Relaxed structures from a DFT study of N on O's site in a stack of orthorhombic Hf0.5Zr0.5O2 between W(001) electrodes

They can include metastable forms and reference structures, such as a clean host or a free molecule. Learned potentials proposed many of the starting structures, and made any amorphous part.

A periodic cell (Hf30NO119W78Zr30), relaxed in r2SCAN:
258
Lattice="11.3919 0 0 0.3881 11.6729 0 0.2704 -0.4301 26.0584" pbc="T T T"
W 10.193 6.847 0.043
W 0.655 9.613 0.006
W 9.491 11.422 0.027
W 10.838 2.333 0.083
W 3.935 3.286 0.111
W 8.293 4.19 0.061
W 8.668 1.984 1.445
W 10.546 4.651 1.448
W 9.803 9.117 1.435
W 2.804 10.006 1.429
W 7.222 10.91 1.445
W 11.289 0.156 1.485
W 4.227 1.071 1.522
W 1.698 2.865 1.466
W 6.13 3.76 1.463
W 3.581 5.517 1.516
W 7.975 6.461 1.474
W 0.985 7.372 1.476
W 5.421 8.279 1.518
W 2.073 0.607 3.115
W 6.472 1.513 3.066
W 10.89 2.416 3.104
W 3.9 3.311 3.137
W 8.329 4.215 3.119
W 1.329 5.089 3.073
W 5.772 6.007 3.084
W 10.167 6.899 3.11
W 3.195 7.778 3.073
W 7.609 8.685 3.098
W 0.628 9.577 3.11
W 5.017 10.47 3.073
W 9.446 11.369 3.079
W 7.239 10.943 4.544
W 11.279 0.163 4.614
W 4.278 1.057 4.608
W 8.689 1.974 4.596
W 1.714 2.857 4.611
W 6.118 3.765 4.604
W 10.506 4.667 4.622
W 3.537 5.545 4.649
W 0.981 7.334 4.632
W 9.831 9.132 4.645
W 2.83 10.032 4.604
W 7.963 6.468 4.656
W 5.397 8.231 4.659
W 6.515 1.569 6.215
W 10.888 2.426 6.205
W 1.284 5.037 6.22
W 5.747 5.949 6.202
W 3.165 7.782 6.215
W 7.63 8.773 6.244
W 0.676 9.606 6.24
W 5.017 10.441 6.204
W 9.452 11.369 6.176
W 2.073 0.592 6.287
W 3.906 3.327 6.272
W 8.266 4.221 6.28
W 10.15 6.88 6.293
W 7.225 11.032 7.484
W 4.331 1.068 7.594
W 11.137 0.134 7.686
W 8.906 1.962 7.691
W 1.69 2.848 7.674
W 6.041 3.794 7.741
W 10.36 4.649 7.74
W 0.984 7.309 7.696
W 2.926 9.971 7.711
W 3.445 5.581 7.827
W 7.892 6.792 7.822
W 5.391 7.876 7.832
W 10.133 9.117 7.899
O 9.865 0.983 9.334
O 1.926 6.162 9.271
O 4.415 6.857 9.298
O 7.148 11.077 9.389
O 4.396 0.965 9.606
O 0.864 2.434 9.638
Hf 2.349 0.722 9.736
O 6.047 3.383 9.73
O 10.969 4.789 9.745
O 3.159 10.326 9.681
O 9.668 9.713 9.791
Hf 7.717 9.166 9.93
Hf 6.344 1.311 10.22
Hf 9.104 5.943 10.195
Hf 10.263 2.822 10.314
Hf 1.728 4.279 10.267
Hf 5.49 5.275 10.35
Hf 4.261 8.784 10.385
Hf 11.016 11.116 10.53
Hf 0.926 7.486 10.553
O 3.563 4.647 11.229
O 6.059 9.187 11.26
O 1.122 -0.076 11.38
O 2.606 2.14 11.426
O 7.914 2.216 11.403
O 10.505 6.907 11.394
O 11.791 9.259 11.412
O 7.365 5.86 11.455
O 9.368 4.324 11.558
O 2.652 8.114 11.577
O 7.449 11.445 11.638
O 4.93 6.923 11.672
O 10.405 1.333 11.817
O 8.322 8.356 11.826
O 0.441 3.542 11.913
O 1.398 5.894 11.87
O 5.229 1.371 12.067
O 3.953 10.384 12.09
O 5.735 4.151 12.243
O 9.947 10.675 12.286
Zr 0.959 1.667 12.687
Zr 4.112 2.939 12.657
Zr 7.664 3.944 12.727
Zr 6.589 7.579 12.722
Zr 2.082 9.961 12.71
Zr 5.774 11.024 12.75
Zr 8.5 0.672 12.77
Zr 10.996 5.206 12.838
Zr 3.304 6.289 12.764
Zr 10.114 8.703 12.755
O 5.952 9.249 13.935
O 1.063 -0.062 13.956
O 2.613 2.094 13.998
O 7.937 2.319 14.038
O 3.418 4.603 13.965
O 10.404 6.952 13.962
O 0.554 9.097 14.005
O 7.087 -0.219 14.123
O 9.466 4.464 14.051
O 5.017 6.754 14.115
O 2.556 7.31 14.423
O 11.549 2.633 14.474
O 7.059 4.986 14.533
O 7.751 7.569 14.468
O 4.633 0.233 14.574
O 9.754 0.609 14.583
O 5.236 2.911 14.612
O 0.793 5.249 14.558
O 9.508 9.54 14.619
O 3.188 9.883 14.596
Hf 11.197 10.689 15.248
Hf 2.737 0.22 15.302
Hf 6.305 1.356 15.335
Hf 9.678 2.579 15.306
Hf 1.875 3.641 15.295
Hf 5.157 4.899 15.297
Hf 8.745 6.01 15.312
Hf 0.674 7.286 15.291
Hf 4.276 8.331 15.319
Hf 7.586 9.605 15.297
O 0.928 -0.26 16.539
O 2.473 1.909 16.538
O 3.378 4.418 16.536
O 10.31 6.748 16.476
O 5.806 9.082 16.521
O 7.852 2.097 16.576
O 9.378 4.265 16.568
O 4.909 6.585 16.645
O 11.835 8.93 16.616
O 7.321 11.247 16.589
O 10.314 1.67 17.048
O 0.717 3.66 17.035
O 8.229 8.636 17.036
O 10.064 10.695 16.985
O 5.188 1.35 17.09
O 5.831 4.003 17.099
O 7.642 6.023 17.101
O 1.352 6.33 17.057
O 3.132 8.342 17.056
O 3.737 10.983 17.094
Zr 8.616 0.532 17.806
Zr 0.804 1.598 17.849
Zr 11.004 5.194 17.765
Zr 10.083 8.706 17.823
Zr 5.623 11.011 17.844
Zr 4.108 2.89 17.872
Zr 7.701 3.977 17.871
Zr 3.202 6.346 17.892
Zr 6.526 7.558 17.867
Zr 2.048 9.874 17.882
O 10.42 6.978 18.974
O 1.151 -0.051 19.13
O 7.051 -0.143 19.096
O 2.564 2.202 19.093
O 9.527 4.47 19.128
O 3.542 4.668 19.101
O 5.949 9.348 19.101
O 7.992 2.32 19.171
O 5.077 6.88 19.273
O 0.566 9.168 19.323
O 9.459 9.804 19.441
O 9.814 0.625 19.478
O 0.849 5.272 19.544
O 4.654 0.32 19.608
O 11.513 2.625 19.566
O 7.845 7.68 19.568
O 3.339 9.838 19.615
O 5.28 2.913 19.68
O 7.064 4.981 19.652
O 2.637 7.312 19.666
Hf 0.665 7.23 20.245
Hf 7.6 9.689 20.239
Hf 8.838 6.091 20.321
Hf 6.442 1.354 20.422
Hf 9.65 2.572 20.416
Hf 1.788 3.647 20.352
Hf 5.147 5.018 20.371
Hf 2.833 0.046 20.47
Hf 11.176 10.806 20.486
Hf 4.347 8.37 20.633
O 10.396 6.724 21.464
O 2.525 1.828 21.639
O 3.279 4.446 21.646
O 7.562 11.191 21.607
O 9.465 4.325 21.729
O 6.192 8.925 21.709
O 1.459 11.233 21.673
O 7.935 2.208 21.761
O 10.3 1.043 21.866
O 4.856 6.521 21.892
O 10.495 9.54 21.852
O 0.57 3.435 22.029
O 5.789 3.901 22.014
O 7.673 6.248 22.014
O 1.311 6.442 22.002
O 5.239 1.183 22.088
O 4.101 10.768 22.117
O 3.113 8.278 22.286
Zr 4.157 2.788 22.53
Zr 7.606 4.288 22.727
Zr 0.783 1.341 22.766
Zr 11.187 5.301 22.782
Zr 3.057 6.298 23.049
Zr 6.033 10.972 22.99
Zr 6.42 7.404 23.337
Zr 8.884 1.19 23.516
Zr 10.223 8.921 23.729
Zr 2.884 9.839 23.691
O 6.91 0.706 24.028
O 1.522 5.041 24.007
O 8.091 8.382 23.987
O 0.939 9.142 24.041
O 1.923 0.254 24.105
O 6.584 5.421 24.13
O 10.4 6.623 24.144
O 5.251 9.361 24.116
O 10.855 1.918 24.206
O 8.488 3.252 24.217
N 9.743 10.925 24.19
O 3.837 3.25 24.336
W 6.494 0.767 25.941
W 1.748 5.007 25.922
W 5.992 5.812 25.957
W 3.634 7.113 25.978
W 7.813 8.208 26.045
W 5.209 10.166 25.951
W 2.391 0.087 26.052

A periodic cell (Hf30NO119W78Zr30), relaxed in r2SCAN:
258
Lattice="11.3919 0 0 0.3881 11.6729 0 0.2704 -0.4301 26.0584" pbc="T T T"
W 10.811 2.339 0.047
W 3.92 3.276 0.097
W 8.313 4.223 0.081
W 10.138 6.832 0.071
W 11.23 0.12 1.444
W 8.654 1.98 1.427
W 6.121 3.767 1.446
W 2.788 10.006 1.38
W 7.237 10.913 1.429
W 4.217 1.05 1.483
W 1.682 2.848 1.455
W 10.542 4.664 1.45
W 3.577 5.519 1.499
W 7.968 6.475 1.479
W 0.972 7.37 1.46
W 5.433 8.282 1.474
W 9.809 9.113 1.601
W 3.196 7.783 3.042
W 2.061 0.597 3.084
W 6.455 1.516 3.051
W 10.88 2.406 3.087
W 3.891 3.304 3.119
W 8.321 4.21 3.112
W 1.331 5.086 3.07
W 5.763 6.013 3.078
W 10.164 6.891 3.132
W 7.588 8.688 3.099
W 0.64 9.58 3.095
W 5.006 10.464 3.05
W 9.433 11.392 3.061
W 7.233 10.944 4.534
W 11.269 0.158 4.594
W 4.265 1.049 4.586
W 8.68 1.975 4.593
W 1.706 2.85 4.597
W 6.107 3.762 4.591
W 10.5 4.653 4.623
W 3.533 5.544 4.635
W 0.98 7.332 4.628
W 5.389 8.231 4.645
W 2.827 10.031 4.587
W 7.953 6.466 4.656
W 9.827 9.128 4.673
W 6.504 1.567 6.205
W 10.883 2.418 6.193
W 1.28 5.033 6.217
W 5.74 5.947 6.203
W 3.162 7.779 6.199
W 7.623 8.768 6.244
W 0.675 9.603 6.232
W 5.011 10.442 6.192
W 9.444 11.368 6.166
W 2.068 0.588 6.272
W 3.899 3.325 6.263
W 8.26 4.216 6.273
W 10.145 6.872 6.296
W 7.223 11.034 7.478
W 4.318 1.068 7.587
W 11.133 0.125 7.678
W 8.914 1.961 7.694
W 1.686 2.842 7.666
W 6.041 3.787 7.732
W 10.349 4.63 7.742
W 0.972 7.31 7.699
W 2.931 9.969 7.701
W 3.438 5.583 7.818
W 7.884 6.783 7.82
W 5.384 7.886 7.826
W 10.142 9.102 7.906
O 9.866 0.983 9.333
O 1.925 6.163 9.271
O 4.415 6.859 9.291
O 7.165 11.085 9.384
O 4.397 0.956 9.602
O 0.863 2.433 9.637
Hf 2.349 0.721 9.729
O 6.036 3.382 9.727
O 10.971 4.788 9.746
O 3.153 10.324 9.675
O 9.669 9.707 9.796
Hf 7.717 9.17 9.927
Hf 6.343 1.315 10.213
Hf 9.11 5.943 10.192
Hf 10.263 2.824 10.315
Hf 1.73 4.277 10.261
Hf 5.497 5.28 10.341
Hf 4.259 8.786 10.378
Hf 11.014 11.114 10.527
Hf 0.924 7.484 10.556
O 3.566 4.65 11.226
O 6.058 9.191 11.256
O 1.121 -0.076 11.377
O 2.608 2.143 11.42
O 7.913 2.221 11.404
O 10.506 6.905 11.407
O 11.792 9.257 11.421
O 7.371 5.862 11.456
O 9.373 4.328 11.564
O 2.655 8.114 11.579
O 7.449 11.448 11.636
O 4.934 6.924 11.665
O 10.404 1.333 11.819
O 8.323 8.364 11.83
O 0.444 3.544 11.917
O 1.401 5.893 11.874
O 5.23 1.374 12.066
O 3.95 10.391 12.086
O 5.739 4.156 12.244
O 9.95 10.675 12.291
Zr 4.113 2.943 12.649
Zr 0.962 1.666 12.682
Zr 7.668 3.945 12.727
Zr 6.592 7.58 12.716
Zr 2.081 9.963 12.709
Zr 5.773 11.026 12.745
Zr 8.501 0.674 12.767
Zr 11 5.208 12.843
Zr 3.308 6.289 12.759
Zr 10.114 8.703 12.763
O 5.952 9.25 13.931
O 1.064 -0.061 13.954
O 2.617 2.094 13.992
O 7.941 2.319 14.041
O 3.42 4.602 13.963
O 10.408 6.953 13.978
O 0.559 9.097 14.021
O 7.089 -0.219 14.121
O 9.471 4.464 14.059
O 5.02 6.755 14.11
O 2.56 7.304 14.432
O 11.553 2.632 14.479
O 7.067 4.986 14.54
O 7.753 7.57 14.467
O 4.638 0.234 14.577
O 9.755 0.609 14.589
O 5.241 2.913 14.616
O 0.796 5.252 14.571
O 9.509 9.541 14.626
O 3.193 9.884 14.589
Hf 2.74 0.217 15.299
Hf 6.311 1.355 15.333
Hf 9.681 2.578 15.311
Hf 1.88 3.639 15.291
Hf 5.164 4.9 15.29
Hf 8.751 6.014 15.315
Hf 0.68 7.286 15.304
Hf 4.279 8.336 15.314
Hf 7.584 9.609 15.293
Hf 11.196 10.691 15.252
O 0.933 -0.264 16.533
O 2.483 1.912 16.53
O 3.385 4.426 16.533
O 10.312 6.747 16.496
O 5.81 9.089 16.519
O 7.854 2.099 16.58
O 9.382 4.263 16.577
O 4.926 6.591 16.636
O 11.837 8.924 16.647
O 7.326 11.25 16.589
O 0.727 3.662 17.038
O 8.235 8.636 17.03
O 10.069 10.694 16.998
O 5.195 1.354 17.095
O 10.316 1.666 17.058
O 5.835 4.015 17.111
O 7.649 6.027 17.108
O 1.352 6.329 17.085
O 3.135 8.344 17.051
O 3.738 10.981 17.096
Zr 8.614 0.535 17.807
Zr 0.817 1.59 17.843
Zr 11.002 5.181 17.771
Zr 10.078 8.7 17.832
Zr 4.121 2.896 17.87
Zr 7.706 3.987 17.884
Zr 3.223 6.346 17.867
Zr 6.532 7.566 17.863
Zr 2.044 9.88 17.9
Zr 5.624 11.02 17.851
O 10.432 6.969 19.009
O 7.054 -0.132 19.088
O 1.175 -0.048 19.107
O 2.577 2.198 19.079
O 9.525 4.481 19.136
O 3.534 4.674 19.098
O 5.96 9.351 19.098
O 7.997 2.326 19.175
O 5.084 6.878 19.272
O 0.554 9.178 19.397
O 9.453 9.807 19.432
O 9.796 0.636 19.519
O 4.656 0.324 19.627
O 11.515 2.613 19.559
O 0.819 5.25 19.582
O 2.643 7.311 19.642
O 7.856 7.688 19.559
O 3.348 9.826 19.614
O 5.281 2.925 19.7
O 7.085 4.999 19.679
Hf 0.709 7.22 20.223
Hf 7.601 9.7 20.245
Hf 1.813 3.627 20.329
Hf 8.854 6.128 20.34
Hf 6.456 1.352 20.449
Hf 9.65 2.586 20.422
Hf 5.148 5.02 20.374
Hf 2.831 0.024 20.478
Hf 11.095 10.817 20.541
Hf 4.356 8.366 20.639
O 2.541 1.814 21.641
O 3.28 4.44 21.634
O 10.375 6.968 21.577
O 1.415 11.243 21.642
O 7.496 11.215 21.567
O 9.498 4.399 21.7
O 6.174 8.929 21.702
O 7.94 2.265 21.765
O 10.279 1.067 21.944
O 4.856 6.523 21.901
O 0.586 3.402 21.997
O 5.787 3.936 22.041
O 7.668 6.292 22.003
O 1.312 6.426 21.982
O 10.193 9.79 21.968
O 5.264 1.202 22.142
O 4.072 10.763 22.134
O 3.101 8.261 22.273
Zr 4.164 2.8 22.539
Zr 7.612 4.35 22.711
Zr 11.251 5.224 22.734
Zr 0.81 1.323 22.77
Zr 6.016 10.963 22.988
Zr 3.058 6.293 23.073
Zr 6.371 7.437 23.362
Zr 10.24 8.443 23.447
Zr 8.962 1.355 23.624
Zr 2.853 9.757 23.738
O 8.096 8.403 23.866
O 0.867 9.025 23.896
O 7.06 0.582 24.028
O 1.511 5.016 24.006
O 1.884 0.19 24.1
O 6.629 5.466 24.14
O 10.333 6.365 24.119
O 5.222 9.344 24.095
O 10.924 2.091 24.181
O 8.509 3.311 24.206
O 3.793 3.275 24.332
N 10.065 9.004 25.524
W 6.521 0.759 25.901
W 1.761 4.979 25.93
W 5.224 10.134 25.947
W 2.344 0.079 26.048
W 6.002 5.798 25.973
W 3.62 7.133 25.956
W 8.05 8.286 25.976
W 0.782 9.115 25.97
W 9.724 10.967 26.043

A periodic cell (Hf30NO119W78Zr30), relaxed in r2SCAN:
258
Lattice="11.3919 0 0 0.3881 11.6729 0 0.2704 -0.4301 26.0584" pbc="T T T"
W 8.501 4.37 0.027
W 10.885 2.41 0.088
W 3.926 3.336 0.106
W 10.233 6.969 0.074
W 9.478 11.524 0.101
W 6.18 3.797 1.412
W 9.826 9.175 1.429
W 11.31 0.185 1.492
W 4.281 1.115 1.478
W 8.693 2.062 1.478
W 1.734 2.901 1.482
W 10.596 4.714 1.488
W 3.61 5.546 1.523
W 8.01 6.514 1.47
W 1.009 7.409 1.49
W 5.442 8.297 1.51
W 2.835 10.009 1.472
W 7.223 10.929 1.454
W 2.104 0.643 3.094
W 6.504 1.561 3.053
W 10.923 2.458 3.113
W 3.947 3.343 3.125
W 8.356 4.264 3.113
W 1.37 5.126 3.092
W 5.804 6.034 3.074
W 10.2 6.948 3.131
W 3.225 7.805 3.083
W 7.632 8.728 3.102
W 0.651 9.617 3.104
W 5.04 10.508 3.066
W 9.478 11.425 3.089
W 7.258 10.982 4.54
W 11.31 0.2 4.619
W 4.304 1.091 4.593
W 8.716 2.014 4.605
W 1.745 2.886 4.616
W 6.147 3.798 4.592
W 10.534 4.706 4.633
W 1.008 7.37 4.642
W 9.853 9.175 4.647
W 2.857 10.064 4.609
W 3.565 5.57 4.651
W 7.989 6.506 4.653
W 5.422 8.259 4.657
W 6.538 1.603 6.208
W 10.913 2.461 6.208
W 1.311 5.068 6.226
W 5.771 5.975 6.197
W 3.191 7.813 6.215
W 7.651 8.808 6.248
W 0.699 9.64 6.239
W 5.041 10.473 6.198
W 9.474 11.405 6.177
W 2.099 0.622 6.277
W 3.933 3.353 6.267
W 8.293 4.255 6.278
W 10.173 6.915 6.299
W 7.251 11.07 7.482
W 4.346 1.087 7.589
W 11.156 0.162 7.69
W 8.922 1.989 7.69
W 1.716 2.87 7.673
W 6.066 3.814 7.739
W 10.384 4.685 7.743
W 1.002 7.343 7.697
W 2.949 9.998 7.707
W 3.464 5.599 7.825
W 7.909 6.814 7.816
W 5.405 7.895 7.829
W 10.152 9.148 7.898
O 9.878 0.999 9.33
O 1.94 6.186 9.27
O 4.433 6.872 9.295
O 7.163 11.094 9.389
O 4.399 0.977 9.604
O 0.881 2.449 9.631
Hf 2.354 0.73 9.732
O 6.057 3.388 9.726
O 3.167 10.341 9.68
O 10.984 4.811 9.754
O 9.667 9.723 9.794
Hf 7.714 9.178 9.925
Hf 6.34 1.313 10.223
Hf 1.727 4.303 10.249
Hf 9.092 5.941 10.188
Hf 10.286 2.83 10.303
Hf 5.483 5.272 10.348
Hf 4.25 8.787 10.38
Hf 0.913 7.492 10.549
Hf 11.01 11.123 10.528
O 3.554 4.647 11.23
O 6.048 9.189 11.254
O 1.115 -0.08 11.377
O 2.607 2.118 11.432
O 7.892 2.206 11.415
O 10.488 6.911 11.389
O 11.782 9.259 11.418
O 9.361 4.313 11.54
O 7.356 5.856 11.453
O 2.643 8.115 11.573
O 7.441 11.429 11.645
O 4.919 6.92 11.671
O 10.393 1.338 11.814
O 8.309 8.362 11.825
O 0.448 3.542 11.911
O 1.387 5.902 11.867
O 5.224 1.362 12.075
O 3.938 10.38 12.098
O 5.724 4.142 12.24
O 9.947 10.676 12.293
Zr 0.951 1.657 12.68
Zr 4.1 2.93 12.654
Zr 7.656 3.93 12.714
Zr 6.577 7.579 12.714
Zr 2.067 9.956 12.71
Zr 8.485 0.662 12.774
Zr 10.982 5.203 12.818
Zr 3.292 6.284 12.757
Zr 10.1 8.701 12.753
Zr 5.761 11.016 12.751
O 5.936 9.241 13.934
O 1.048 -0.07 13.957
O 2.6 2.085 13.998
O 7.924 2.312 14.041
O 9.45 4.456 14.027
O 3.404 4.596 13.962
O 10.39 6.944 13.955
O 0.538 9.09 14.014
O 7.07 -0.226 14.135
O 5.002 6.748 14.117
O 2.539 7.3 14.418
O 11.532 2.616 14.466
O 7.041 4.973 14.524
O 0.773 5.239 14.549
O 7.735 7.563 14.46
O 4.614 0.22 14.583
O 9.736 0.592 14.587
O 5.215 2.898 14.609
O 9.488 9.527 14.624
O 3.17 9.87 14.601
Hf 2.718 0.204 15.301
Hf 6.279 1.347 15.338
Hf 9.665 2.563 15.297
Hf 1.856 3.63 15.278
Hf 5.142 4.887 15.289
Hf 8.726 5.998 15.288
Hf 0.66 7.273 15.28
Hf 4.256 8.317 15.318
Hf 7.565 9.589 15.302
Hf 11.174 10.677 15.254
O 2.461 1.898 16.534
O 9.356 4.253 16.535
O 3.348 4.409 16.536
O 10.285 6.741 16.468
O 5.783 9.061 16.52
O 1.297 11.397 16.544
O 7.83 2.08 16.573
O 11.819 8.908 16.631
O 7.298 11.229 16.607
O 4.887 6.563 16.651
O 0.687 3.633 17.007
O 1.332 6.311 17.042
O 8.204 8.611 17.041
O 10.039 10.669 16.993
O 5.168 1.337 17.104
O 10.284 1.648 17.05
O 5.803 3.979 17.082
O 7.618 6.008 17.073
O 3.109 8.319 17.057
O 3.709 10.964 17.101
Zr 10.978 5.172 17.729
Zr 8.576 0.51 17.797
Zr 0.784 1.591 17.831
Zr 7.679 3.966 17.843
Zr 10.062 8.658 17.809
Zr 4.073 2.886 17.862
Zr 3.179 6.314 17.892
Zr 6.492 7.524 17.864
Zr 2.026 9.842 17.884
Zr 5.595 10.996 17.854
O 10.394 6.931 18.984
O 7.034 -0.156 19.135
O 1.099 -0.072 19.137
O 2.535 2.188 19.092
O 9.502 4.452 19.073
O 3.554 4.658 19.11
O 5.951 9.331 19.085
O 7.964 2.314 19.168
O 5.051 6.88 19.294
O 0.545 9.112 19.394
O 9.451 9.741 19.427
O 9.774 0.579 19.475
O 11.487 2.601 19.538
O 0.838 5.223 19.489
O 4.621 0.307 19.618
O 7.028 4.984 19.594
O 7.813 7.645 19.576
O 3.318 9.816 19.582
O 5.25 2.899 19.68
O 2.607 7.275 19.666
Hf 7.59 9.615 20.221
Hf 8.822 6.047 20.311
Hf 0.65 7.12 20.258
Hf 6.379 1.383 20.405
Hf 9.636 2.577 20.395
Hf 1.756 3.629 20.372
Hf 5.153 5.009 20.404
Hf 11.157 10.791 20.442
Hf 2.78 0.027 20.45
Hf 4.282 8.351 20.648
O 10.318 6.773 21.521
O 2.505 1.803 21.635
O 9.395 4.321 21.588
O 7.548 11.122 21.634
O 3.271 4.406 21.655
O 6.157 8.903 21.701
O 1.443 11.117 21.699
O 10.369 1.042 21.794
O 7.959 2.096 21.773
O 4.802 6.505 21.918
O 0.503 3.439 21.989
O 5.819 3.836 22.018
O 7.607 6.155 22.008
O 1.217 6.274 21.993
O 9.995 10.028 21.954
O 4.064 10.685 22.039
O 5.234 1.124 22.114
O 2.991 8.213 22.242
Zr 4.168 2.758 22.539
Zr 8.695 0.236 22.798
Zr 0.771 1.362 22.783
Zr 7.671 4.265 22.808
Zr 11.002 5.212 22.904
Zr 2.962 6.24 23.032
Zr 5.915 10.865 23.005
Zr 6.364 7.369 23.355
Zr 2.735 9.857 23.575
Zr 10.173 8.885 23.814
O 8.023 8.442 23.938
O 0.854 9.169 23.944
O 7.003 0.442 24.009
O 1.417 4.986 24.044
O 1.973 0.27 24.062
O 6.528 5.401 24.13
O 5.144 9.264 24.107
O 9.176 4.201 24.172
O 10.507 6.781 24.18
O 11.127 2.085 24.278
O 3.801 3.261 24.324
N 9.986 10.947 24.328
W 6.606 0.741 25.918
W 1.761 5.021 25.934
W 5.13 10.16 25.914
W 2.441 0.008 25.997
W 6.002 5.824 25.966
W 3.608 7.119 25.969
W 7.839 8.257 26.031
W 1.026 9.205 26.029
